Relaxed crystal structures

HfOSe (P213), relaxed in rev-vdW-DF2:
{"group": "P2_13", "cell": {"a": 5.803}, "sites": [["Hf", "4a", 0.0771, 0.0771, 0.0771], ["Se", "4a", 0.342, 0.342, 0.342], ["O", "4a", 0.6506, 0.6506, 0.6506]]}

ZnSeO4 (I-4), relaxed in r2SCAN+rVV10:
{"group": "I-4", "cell": {"a": 5.061, "c": 7.458}, "sites": [["Se", "2a", 0, 0, 0], ["Zn", "2c", 0, 0.5, 0.25], ["O", "8g", 0.1691, 0.2124, 0.1218]]}

Y2O2Se (P63/mmc), relaxed in r2SCAN+rVV10:
{"group": "P6_3/mmc", "cell": {"a": 3.815, "c": 13.642}, "sites": [["Y", "4f", "1/3", "2/3", 0.1041], ["O", "4f", "1/3", "2/3", 0.563], ["Se", "2b", 0, 0, 0.25]]}
